Relaxed structures: P21/c TaON(11-1) on Pm-3m RbCaF3(100)

2 cells of TaON(11-1) on 4 of RbCaF3(100), with [101] along [011]; the film is strained by −0.6% and −4.5% in the plane and +2.6% along its normal. The learned potential PET-MAD placed the film on the substrate, for up to three pairs of terminations. DFT then relaxed up to 6 Å on each side of the interface, with the rest of the substrate held and the rest of the film rigid, and the same atoms of each slab alone.

The interface (20 Ca, 60 F, 48 N, 48 O, 20 Rb and 48 Ta atoms), relaxed in r2SCAN+rVV10:
244
Lattice="4.4376 4.4376 0 -8.8753 8.8753 0 0 0 53.76" pbc="T T F"
F -2.22 2.223 6.969
F 2.217 2.223 6.969
F -6.658 6.66 6.969
F -2.22 6.66 6.969
Rb -0.002 4.436 7.188
Rb 4.436 4.436 7.188
Rb -4.439 8.874 7.188
Rb -0.002 8.874 7.188
F -0.004 2.214 9.204
Ca 2.214 2.217 9.171
F -2.224 4.437 9.208
F 2.213 4.437 9.208
F -4.442 6.652 9.204
Ca -2.224 6.655 9.171
F -0.004 6.652 9.204
Ca 2.214 6.655 9.171
F -6.662 8.875 9.208
F -2.224 8.875 9.208
F -4.442 11.09 9.204
Ca -2.224 11.092 9.171
F -2.218 2.222 11.403
F 2.219 2.222 11.403
Rb -0.006 4.434 11.435
Rb 4.432 4.434 11.435
F -6.656 6.659 11.403
F -2.218 6.659 11.403
Rb -4.444 8.871 11.435
Rb -0.006 8.871 11.435
Ca -2.219 2.219 13.619
F 0 2.219 13.619
Ca 2.219 2.219 13.619
F -2.219 4.438 13.619
F 2.219 4.438 13.619
Ca -6.656 6.656 13.619
F -4.438 6.657 13.619
Ca -2.219 6.656 13.619
F 0 6.657 13.619
F -6.657 8.875 13.619
F -2.219 8.875 13.619
F -4.438 11.094 13.619
Rb 0 0 15.838
F -2.219 2.219 15.838
F 2.219 2.219 15.838
Rb -4.438 4.438 15.838
Rb 0 4.438 15.838
F -6.656 6.656 15.838
F -2.219 6.656 15.838
Rb -4.438 8.875 15.838
Ca -2.219 2.219 18.057
F 0 2.219 18.057
Ca 2.219 2.219 18.057
F -2.219 4.438 18.057
F 2.219 4.438 18.057
Ca -6.656 6.656 18.057
F -4.438 6.657 18.057
Ca -2.219 6.656 18.057
F 0 6.657 18.057
F -6.657 8.875 18.057
F -2.219 8.875 18.057
F -4.438 11.094 18.057
Rb 0 0 20.276
F -2.219 2.219 20.276
F 2.219 2.219 20.276
Rb -4.438 4.438 20.276
Rb 0 4.438 20.276
F -6.656 6.656 20.276
F -2.219 6.656 20.276
Rb -4.438 8.875 20.276
Ca -2.219 2.219 22.494
F 0 2.219 22.494
Ca 2.219 2.219 22.494
F -2.219 4.438 22.494
F 2.219 4.438 22.494
Ca -6.656 6.656 22.494
F -4.438 6.657 22.494
Ca -2.219 6.656 22.494
F 0 6.657 22.494
F -6.657 8.875 22.494
F -2.219 8.875 22.494
F -4.438 11.094 22.494
Rb -8.809 8.834 24.505
Rb -4.416 9.065 24.458
Rb -0.038 8.798 24.65
F -2.389 11.1 24.64
Rb -0.137 4.359 24.71
F -6.791 10.751 24.749
F -2.26 2.38 24.766
F -1.917 6.624 24.791
F 2.315 4.446 26.026
F -4.469 6.948 25.985
F -4.361 11.046 26.49
F -2.678 4.197 26.843
Ca -6.54 6.822 26.794
Ca 2.406 2.408 26.907
Ca -2.6 6.412 26.936
Ca 2.103 6.406 26.988
F 0.136 2.695 27.264
F -1.767 9.153 27.302
F -0.229 6.383 27.561
F -6.808 8.869 27.556
O 2.013 4.011 28.705
O -4.621 6.253 28.696
N 0.024 0.935 29.045
N -2.187 7.483 29.045
N -2.977 11.007 29.087
N -0.826 4.337 29.16
Ta -1.584 9.441 29.429
Ta 0.536 2.894 29.457
O -6.489 10.488 29.457
O 0.095 8.241 29.621
O 1.35 6.209 29.707
Ta -0.739 6.319 29.719
Ta -7.404 8.578 29.67
O -5.378 8.402 29.912
Ta -4.602 10.299 30.111
Ta -2.418 3.649 30.18
Ta 2.926 4.932 30.238
Ta -3.772 7.153 30.243
N -2.488 5.571 30.617
N -4.678 12.223 30.566
N -3.098 9.053 30.803
N -0.919 2.407 30.866
O 1.39 3.697 31.116
O -5.242 5.883 31.117
O -7.33 8.956 31.735
O -0.633 6.681 31.751
N -5.018 10.259 32.118
N -2.81 3.594 32.166
N 3.181 4.868 32.375
N -3.476 7.105 32.386
Ta -4.382 12.155 32.633
Ta -2.169 5.491 32.655
Ta -1.314 2.354 32.935
O -0.554 4.294 32.887
Ta -3.534 9.026 32.919
O -2.764 10.96 32.868
Ta 1.441 4.08 33.131
Ta -5.212 6.305 33.121
O 0.676 2.152 33.221
O -1.542 8.806 33.203
Ta 0.082 7.663 33.435
Ta -6.566 9.88 33.413
N 1.357 6.014 33.695
N -5.3 8.246 33.687
N -3.713 5.111 33.95
N -5.921 11.758 33.939
O -1.372 6.413 34.257
O -8.029 8.632 34.257
O -1.308 2.746 34.947
O -3.526 9.402 34.947
N 1.009 4.053 35.268
N -5.647 6.271 35.268
N 0.369 7.599 35.51
N -6.287 9.818 35.51
Ta 1.651 5.941 35.777
Ta -5.005 8.16 35.777
O 3.271 4.78 36.018
O -3.386 6.999 36.018
Ta 2.493 2.867 36.075
Ta -4.163 5.086 36.075
O -2.16 4.884 36.331
Ta -1.381 6.797 36.272
Ta -8.038 9.016 36.272
O -4.379 11.54 36.331
Ta -0.542 3.723 36.571
Ta -2.761 10.38 36.571
N 0.744 2.064 36.839
N -1.475 8.72 36.839
N 0.101 5.612 37.081
N -6.555 7.831 37.081
O -2.016 2.475 37.403
O -4.235 9.132 37.403
O 2.486 3.246 38.092
O -4.17 5.465 38.092
N -1.853 6.772 38.414
N -8.51 8.991 38.414
N -0.275 3.662 38.656
N -2.494 10.319 38.656
Ta 1.007 2.004 38.923
Ta -1.211 8.66 38.923
Ta -0.369 5.586 39.221
O 0.408 7.499 39.163
Ta -7.026 7.805 39.221
O -6.249 9.718 39.163
Ta -2.025 2.86 39.418
Ta -4.244 9.516 39.418
O 1.634 5.384 39.477
O -5.023 7.603 39.477
Ta 3.252 4.224 39.716
Ta -3.405 6.443 39.716
N -2.119 4.783 39.985
N -4.338 11.44 39.985
N -0.542 1.675 40.227
N -2.761 8.331 40.227
O 1.778 2.976 40.549
O -4.879 5.195 40.549
O -0.376 5.965 41.238
O -7.033 8.184 41.238
N -2.469 2.827 41.551
N -4.688 9.484 41.551
N 3.546 4.146 41.799
N -3.111 6.365 41.799
Ta -1.833 4.71 42.065
Ta -4.052 11.367 42.065
O -0.209 3.571 42.283
O -2.428 10.227 42.283
Ta -0.971 1.634 42.365
Ta -3.19 8.291 42.365
O 1.017 1.43 42.631
Ta 1.787 3.368 42.577
Ta -4.869 5.587 42.577
O -1.202 8.086 42.631
Ta 0.429 6.89 42.844
Ta -6.228 9.109 42.844
N 1.734 5.281 43.147
N -4.923 7.5 43.147
N -3.376 4.348 43.352
N -5.594 11.004 43.352
O -1.083 5.684 43.737
O -7.74 7.903 43.737
O -0.976 2.088 44.362
O -3.195 8.745 44.362
N 1.368 3.302 44.665
N -5.289 5.521 44.665
N 0.717 6.824 44.908
N -5.939 9.043 44.908
Ta 1.962 5.215 45.342
Ta -4.695 7.434 45.342
Ta -3.826 4.313 45.396
Ta -6.045 10.97 45.396
O 3.591 4.006 45.651
Ta -1.004 6.06 45.728
O -3.065 6.225 45.651
Ta -7.66 8.278 45.728
Ta -0.185 2.844 45.985
O -1.918 4.185 45.966
Ta -2.404 9.501 45.985
O -4.137 10.841 45.966
N 1.224 1.365 46.43
N -0.995 8.021 46.43
N 0.352 4.801 46.49
N -6.305 7.02 46.49
O -1.553 1.744 46.778
O -3.772 8.4 46.778

The strained slab of P21/c TaON(11-1) alone (48 N, 48 O and 48 Ta atoms), relaxed in r2SCAN+rVV10:
144
Lattice="4.4376 4.4376 0 -8.8753 8.8753 0 0 0 32" pbc="T T F"
O 2.006 3.991 6.976
O -4.65 6.21 6.975
N 0.114 0.912 7.24
N -2.105 7.569 7.24
N -0.758 4.338 7.334
N -2.977 10.995 7.334
O 0.185 8.168 7.721
O -6.472 10.387 7.721
Ta 0.637 2.85 7.776
Ta -1.581 9.507 7.776
Ta -0.743 6.309 8.032
Ta -7.399 8.528 8.032
O 1.286 6.126 8.194
O -5.371 8.345 8.194
Ta -2.387 3.618 8.357
Ta 2.934 4.908 8.404
Ta -3.723 7.127 8.404
Ta -4.605 10.275 8.357
N -2.467 5.55 8.833
N -4.686 12.206 8.833
N -0.898 2.393 9.072
N -3.117 9.05 9.072
O 1.466 3.583 9.397
O -5.19 5.802 9.397
O -0.683 6.722 10.014
O -7.339 8.941 10.014
N -2.816 3.596 10.378
N -5.035 10.252 10.378
N 3.173 4.869 10.61
N -3.483 7.087 10.61
Ta -2.185 5.489 10.899
Ta -4.404 12.145 10.899
O -0.544 4.295 11.093
O -2.762 10.951 11.093
Ta -1.319 2.35 11.159
Ta -3.538 9.007 11.159
Ta 1.442 4.083 11.39
Ta -5.215 6.302 11.39
O 0.669 2.147 11.482
O -1.549 8.804 11.482
Ta 0.088 7.665 11.683
Ta -6.568 9.883 11.683
N 1.354 6.019 11.941
N -5.303 8.238 11.941
N -3.706 5.106 12.205
N -5.925 11.763 12.205
O -1.375 6.408 12.508
O -8.031 8.627 12.508
O -1.31 2.741 13.197
O -3.529 9.398 13.197
N 1.007 4.048 13.519
N -5.65 6.267 13.519
N 0.367 7.595 13.761
N -6.29 9.813 13.761
Ta 1.649 5.936 14.028
Ta -5.008 8.155 14.028
Ta 2.491 2.862 14.326
O 3.268 4.776 14.268
Ta -4.165 5.081 14.326
O -3.388 6.994 14.268
Ta -1.384 6.792 14.523
Ta -8.04 9.011 14.523
O -2.163 4.879 14.582
O -4.381 11.536 14.582
Ta -0.545 3.719 14.822
Ta -2.763 10.375 14.822
N 0.742 2.059 15.09
N -1.477 8.716 15.09
N 0.099 5.607 15.332
N -6.558 7.826 15.332
O -2.018 2.471 15.654
O -4.237 9.127 15.654
O 2.484 3.241 16.343
O -4.173 5.46 16.343
N -1.856 6.767 16.665
N -8.512 8.986 16.665
N -0.277 3.657 16.907
N -2.496 10.314 16.907
Ta 1.005 1.999 17.174
Ta -1.214 8.655 17.174
O 0.406 7.495 17.414
O -6.251 9.713 17.414
Ta -0.371 5.581 17.472
Ta -7.028 7.8 17.472
Ta -2.028 2.855 17.669
O 1.631 5.38 17.728
O -5.025 7.598 17.728
Ta -4.247 9.512 17.669
Ta 3.249 4.219 17.967
Ta -3.407 6.438 17.967
N -2.121 4.778 18.236
N -4.34 11.435 18.236
N -0.545 1.67 18.478
N -2.764 8.327 18.478
O 1.775 2.971 18.8
O -4.881 5.19 18.8
O -0.379 5.961 19.489
O -7.035 8.18 19.489
N -2.472 2.823 19.802
N -4.691 9.479 19.802
N 3.543 4.141 20.05
N -3.113 6.36 20.05
Ta -1.836 4.706 20.316
Ta -4.055 11.362 20.316
O -0.211 3.566 20.534
O -2.43 10.222 20.534
Ta -0.973 1.629 20.616
Ta -3.192 8.286 20.616
Ta 1.785 3.364 20.828
Ta -4.871 5.582 20.828
O 1.015 1.425 20.882
O -1.204 8.082 20.882
Ta 0.427 6.886 21.095
Ta -6.23 9.104 21.095
N 1.732 5.277 21.398
N -4.925 7.496 21.398
N -3.378 4.343 21.603
N -5.597 10.999 21.603
O -1.086 5.68 21.988
O -7.742 7.899 21.988
O -0.979 2.083 22.613
O -3.197 8.74 22.613
N 1.365 3.297 22.916
N -5.291 5.516 22.916
N 0.715 6.819 23.159
N -5.942 9.038 23.159
Ta -3.828 4.309 23.647
Ta 1.959 5.21 23.593
Ta -4.697 7.429 23.593
Ta -6.047 10.965 23.647
O 3.589 4.001 23.902
O -3.068 6.22 23.902
Ta -1.006 6.055 23.979
Ta -7.663 8.274 23.979
Ta -0.187 2.84 24.236
O -1.92 4.18 24.217
Ta -2.406 9.496 24.236
O -4.139 10.836 24.217
N 1.222 1.36 24.681
N 0.349 4.796 24.741
N -6.307 7.015 24.741
N -0.997 8.017 24.681
O -1.556 1.739 25.029
O -3.775 8.396 25.029

The interface (20 Ca, 60 F, 48 N, 48 O, 20 Rb and 48 Ta atoms), relaxed in r2SCAN+rVV10:
244
Lattice="4.4376 4.4376 0 -8.8753 8.8753 0 0 0 53.76" pbc="T T F"
F -2.227 4.437 6.85
F 2.211 4.437 6.85
F -6.664 8.875 6.85
F -2.227 8.875 6.85
F -0.003 2.216 6.855
Ca 2.216 2.218 6.86
F -4.441 6.654 6.855
Ca -2.222 6.655 6.86
F -0.003 6.654 6.855
Ca 2.216 6.655 6.86
F -4.441 11.091 6.855
Ca -2.222 11.093 6.86
F -2.218 2.219 9.018
F 2.22 2.219 9.018
Rb -0.003 4.438 8.997
Rb 4.434 4.438 8.997
F -6.655 6.656 9.018
F -2.218 6.656 9.018
Rb -4.441 8.875 8.997
Rb -0.003 8.875 8.997
Ca -2.219 2.219 11.24
F 0 2.219 11.24
Ca 2.219 2.219 11.24
F -2.219 4.438 11.24
F 2.219 4.438 11.24
Ca -6.656 6.656 11.24
F -4.438 6.657 11.24
Ca -2.219 6.656 11.24
F 0 6.657 11.24
F -6.657 8.875 11.24
F -2.219 8.875 11.24
F -4.438 11.094 11.24
Rb 0 0 13.459
F -2.219 2.219 13.459
F 2.219 2.219 13.459
Rb -4.438 4.438 13.459
Rb 0 4.438 13.459
F -6.656 6.656 13.459
F -2.219 6.656 13.459
Rb -4.438 8.875 13.459
Ca -2.219 2.219 15.678
F 0 2.219 15.678
Ca 2.219 2.219 15.678
F -2.219 4.438 15.678
F 2.219 4.438 15.678
Ca -6.656 6.656 15.678
F -4.438 6.657 15.678
Ca -2.219 6.656 15.678
F 0 6.657 15.678
F -6.657 8.875 15.678
F -2.219 8.875 15.678
F -4.438 11.094 15.678
Rb 0 0 17.897
F -2.219 2.219 17.897
F 2.219 2.219 17.897
Rb -4.438 4.438 17.897
Rb 0 4.438 17.897
F -6.656 6.656 17.897
F -2.219 6.656 17.897
Rb -4.438 8.875 17.897
Ca -2.219 2.219 20.116
F 0 2.219 20.116
Ca 2.219 2.219 20.116
F -2.219 4.438 20.116
F 2.219 4.438 20.116
Ca -6.656 6.656 20.116
F -4.438 6.657 20.116
Ca -2.219 6.656 20.116
F 0 6.657 20.116
F -6.657 8.875 20.116
F -2.219 8.875 20.116
F -4.438 11.094 20.116
Rb -0.001 0.032 22.268
F 2.04 2.323 22.299
Rb -0.017 4.45 22.281
F -6.551 6.563 22.288
Rb -4.39 8.843 22.287
Rb -0.012 8.877 22.332
F -2.196 2.22 22.374
F -2.17 6.634 22.361
F -4.444 11.192 24.245
F -6.588 8.908 24.269
Ca 2.206 2.255 24.502
F -1.976 4.389 24.533
F 2.04 4.473 24.495
F -4.436 6.506 24.513
Ca -6.665 6.685 24.473
F -2.393 8.865 24.547
Ca -2.209 6.602 24.631
Ca 2.206 6.651 24.584
F 0.027 6.881 24.632
F -0.029 2.092 24.726
Rb -4.569 9.012 26.364
Rb -8.768 8.787 26.514
Rb 0.041 4.357 26.645
F -6.676 6.994 26.625
F -6.28 11.139 26.632
Rb -0.569 8.996 26.703
F -2.038 6.468 26.811
F 2.304 5.923 27.381
O -0.393 2.665 28.838
O -2.713 9.281 28.852
N -4.611 6.222 29.111
N 2.064 3.99 29.176
N 1.135 7.526 29.19
N -5.472 9.622 29.226
O -0.047 0.133 29.448
Ta 2.546 6.007 29.426
Ta -4.079 8.131 29.722
O -2.372 6.886 29.796
O -1.183 4.838 29.913
Ta -3.238 5.012 29.946
Ta -5.465 11.603 29.907
O -3.441 11.422 30.109
Ta -0.439 6.734 30.244
Ta -7.116 8.931 30.228
Ta 0.447 3.598 30.33
Ta -1.799 10.224 30.305
N 1.681 1.969 30.717
N -0.531 8.673 30.738
N 1.047 5.533 30.904
N -5.618 7.691 30.967
O -1.082 2.332 31.195
O -3.264 8.936 31.305
O -3.156 5.359 31.916
O -5.398 12.031 31.887
N -0.872 6.692 32.264
N -7.534 8.899 32.256
N 0.692 3.539 32.477
N -1.543 10.188 32.509
Ta -0.247 8.584 32.79
Ta -6.895 10.795 32.776
Ta 0.629 5.46 33.031
O 1.391 7.397 32.989
O -5.265 9.607 32.986
Ta -6.04 7.666 33.053
Ta -1.055 2.744 33.214
O 2.617 5.255 33.326
Ta -3.274 9.402 33.288
O -4.041 7.461 33.356
Ta -2.403 6.323 33.574
Ta -4.631 12.982 33.557
N -1.133 4.673 33.811
N -3.367 11.338 33.827
N 0.445 1.553 34.066
N -1.765 8.203 34.092
O 2.785 2.85 34.387
O -3.871 5.069 34.387
O 0.631 5.84 35.076
O -6.025 8.059 35.076
N -1.489 2.709 35.398
N -3.708 9.366 35.398
N -2.13 6.256 35.64
N -4.349 12.912 35.64
Ta -0.848 4.598 35.906
Ta -3.066 11.254 35.906
O 0.772 3.437 36.147
O -1.447 10.093 36.147
Ta -0.005 1.523 36.205
Ta -2.224 8.18 36.205
Ta 2.776 3.235 36.402
Ta -3.88 5.454 36.402
O -0.221 7.978 36.461
O -6.878 10.197 36.461
Ta 1.397 6.818 36.7
Ta -5.26 9.037 36.7
N 2.683 5.158 36.969
N -3.974 7.377 36.969
N -2.397 4.269 37.211
N -4.616 10.925 37.211
O -0.077 5.57 37.533
O -6.734 7.789 37.533
O -0.013 1.903 38.222
O -2.231 8.559 38.222
N 2.304 3.209 38.544
N -4.352 5.428 38.544
N 1.664 6.756 38.785
N -4.992 8.975 38.785
Ta 2.946 5.098 39.052
Ta -3.71 7.317 39.052
O -2.091 6.156 39.293
O -4.31 12.812 39.293
Ta -2.868 4.243 39.35
Ta -5.087 10.899 39.35
Ta -0.086 5.954 39.547
Ta -6.743 8.173 39.547
O -0.865 4.041 39.606
O -3.084 10.697 39.606
Ta 0.753 2.881 39.846
Ta -1.466 9.537 39.846
N -0.18 7.877 40.114
N -6.836 10.096 40.114
N 1.397 4.769 40.357
N -5.26 6.988 40.357
O -0.721 1.633 40.678
O -2.94 8.289 40.678
O -2.875 4.622 41.368
O -5.094 11.278 41.368
N -0.531 5.922 41.681
N -7.187 8.14 41.681
N 1.047 2.803 41.928
N -1.172 9.459 41.928
Ta 0.105 7.805 42.195
Ta -6.551 10.024 42.195
O 1.73 6.665 42.413
O -4.926 8.884 42.413
Ta 0.968 4.728 42.494
Ta -5.688 6.947 42.494
Ta -0.711 2.025 42.707
Ta -2.93 8.681 42.707
O 2.956 4.524 42.761
O -3.7 6.743 42.761
Ta -2.07 5.547 42.973
Ta -4.289 12.204 42.973
N -0.765 3.938 43.277
N -2.984 10.595 43.277
N 0.782 0.785 43.482
N -1.437 7.442 43.482
O -3.582 4.341 43.867
O -5.801 10.998 43.867
O 0.963 5.182 44.492
O -5.694 7.401 44.492
N -1.131 1.958 44.794
N -3.35 8.615 44.794
N -1.782 5.481 45.037
N -4 12.137 45.037
Ta 0.332 0.751 45.526
Ta -0.537 3.871 45.472
Ta -1.887 7.407 45.526
Ta -2.756 10.528 45.472
O 1.093 2.663 45.78
O -1.126 9.319 45.78
Ta -3.502 4.716 45.857
Ta -5.721 11.373 45.857
Ta 1.754 5.939 46.114
O 0.021 7.279 46.095
Ta -4.902 8.158 46.114
O -6.636 9.498 46.095
N -2.147 3.457 46.62
N 3.163 4.459 46.559
N -3.494 6.678 46.559
N -4.366 10.114 46.62
O 0.386 4.838 46.907
O -6.271 7.057 46.907
